Relaxed structures: Fm-3m NaCl(110) on Fddd Sc2Se3(001)

2 cells of NaCl(110) on 1 of Sc2Se3(001), with [1-12] along [110]; the film is strained by −2.1% and −2.4% in the plane and +1.8% along its normal. The learned potential PET-MAD placed the film on the substrate, for up to three pairs of terminations. DFT then relaxed up to 6 Å on each side of the interface, with the rest of the substrate held and the rest of the film rigid, and the same atoms of each slab alone.

The interface (20 Cl, 20 Na, 16 Sc and 24 Se atoms), relaxed in r2SCAN+rVV10:
80
Lattice="6.6451 0 0 2.197 6.2713 0 0 0 56" pbc="T T F"
Se 2.344 1.654 7.466
Se 6.494 4.615 7.463
Sc 4.418 3.141 7.837
Sc 3.322 0.005 9.332
Sc 7.741 3.138 9.322
Se 5.552 1.521 9.471
Se 3.286 4.755 9.474
Se 2.226 1.606 11.281
Se 6.619 4.666 11.281
Sc 4.42 3.136 11.374
Sc 1.099 3.136 13.23
Se 5.53 1.603 13.253
Se 3.312 4.668 13.253
Sc 0 0 15.113
Se 2.2 1.583 15.14
Se 6.643 4.688 15.14
Sc 4.421 3.136 15.167
Se 5.566 1.554 17.027
Se 3.276 4.718 17.027
Sc 1.099 3.136 17.05
Sc 0 0 18.981
Se 2.178 1.582 19.004
Se 6.664 4.689 19.004
Sc 3.322 0 20.864
Se 5.544 1.552 20.891
Sc 1.099 3.136 20.918
Se 3.298 4.719 20.891
Sc 0 0 22.801
Se 2.213 1.532 22.777
Se 6.629 4.739 22.777
Sc 3.323 0.001 24.712
Se 5.524 1.541 24.721
Se 3.319 4.734 24.722
Sc 0 0.002 26.627
Se 2.232 1.561 26.634
Sc 4.421 3.138 26.607
Se 6.611 4.715 26.635
Sc 3.322 0.003 28.501
Se 5.49 1.551 28.464
Se 3.353 4.725 28.464
Cl 2.296 1.446 30.48
Cl 6.545 4.833 30.482
Na 6.645 0.003 30.603
Na 4.421 3.139 30.609
Na 7.742 3.141 32.447
Na 3.321 0.005 32.581
Cl 5.551 1.585 32.574
Cl 3.289 4.695 32.574
Cl 2.203 1.582 34.529
Cl 6.636 4.699 34.529
Na 6.644 0.004 34.564
Na 4.42 3.14 34.563
Na 3.32 0.004 36.552
Cl 5.531 1.572 36.552
Na 7.742 3.14 36.552
Cl 3.307 4.708 36.552
Na 6.643 0.004 38.551
Cl 2.208 1.572 38.551
Na 4.419 3.14 38.551
Cl 6.629 4.708 38.551
Na 3.32 0.004 40.55
Cl 5.531 1.572 40.55
Na 7.742 3.14 40.55
Cl 3.307 4.708 40.55
Na 6.643 0.004 42.549
Cl 2.208 1.572 42.549
Na 4.419 3.14 42.549
Cl 6.629 4.708 42.549
Na 3.32 0.007 44.513
Na 7.741 3.143 44.513
Cl 5.533 1.572 44.565
Cl 3.309 4.708 44.565
Cl 2.211 1.576 46.511
Cl 6.632 4.712 46.511
Na 6.646 0.007 46.621
Na 4.422 3.142 46.621
Na 3.323 0.008 48.373
Na 7.744 3.144 48.373
Cl 5.536 1.574 48.582
Cl 3.312 4.71 48.582

The strained slab of Fm-3m NaCl(110) alone (20 Cl and 20 Na atoms), relaxed in r2SCAN+rVV10:
40
Lattice="6.6451 0 0 2.197 6.2713 0 0 0 32" pbc="T T F"
Cl 2.209 1.575 6.968
Cl 6.627 4.715 6.969
Na 6.64 0.008 7.175
Na 4.417 3.145 7.174
Na 3.316 0.012 8.938
Na 7.739 3.146 8.925
Cl 5.527 1.577 9.037
Cl 3.305 4.714 9.038
Na 6.638 0.009 11.033
Cl 2.205 1.575 10.988
Na 4.414 3.145 11.034
Cl 6.627 4.71 10.989
Na 3.316 0.006 13.002
Cl 5.527 1.574 13.002
Na 7.737 3.142 13.002
Cl 3.303 4.71 13.002
Na 6.639 0.006 15.001
Cl 2.204 1.574 15.001
Na 4.415 3.142 15.001
Cl 6.625 4.71 15.001
Na 3.316 0.006 17
Cl 5.527 1.574 17
Na 7.737 3.142 17
Cl 3.303 4.71 17
Na 6.639 0.006 18.999
Cl 2.204 1.574 18.999
Na 4.415 3.142 18.999
Cl 6.625 4.71 18.999
Na 3.316 0.009 20.962
Cl 5.529 1.574 21.015
Na 7.737 3.144 20.962
Cl 3.305 4.71 21.015
Cl 2.207 1.578 22.961
Cl 6.628 4.713 22.961
Na 6.642 0.008 23.07
Na 4.418 3.144 23.07
Na 3.318 0.01 24.823
Na 7.739 3.146 24.823
Cl 5.532 1.576 25.032
Cl 3.308 4.712 25.032
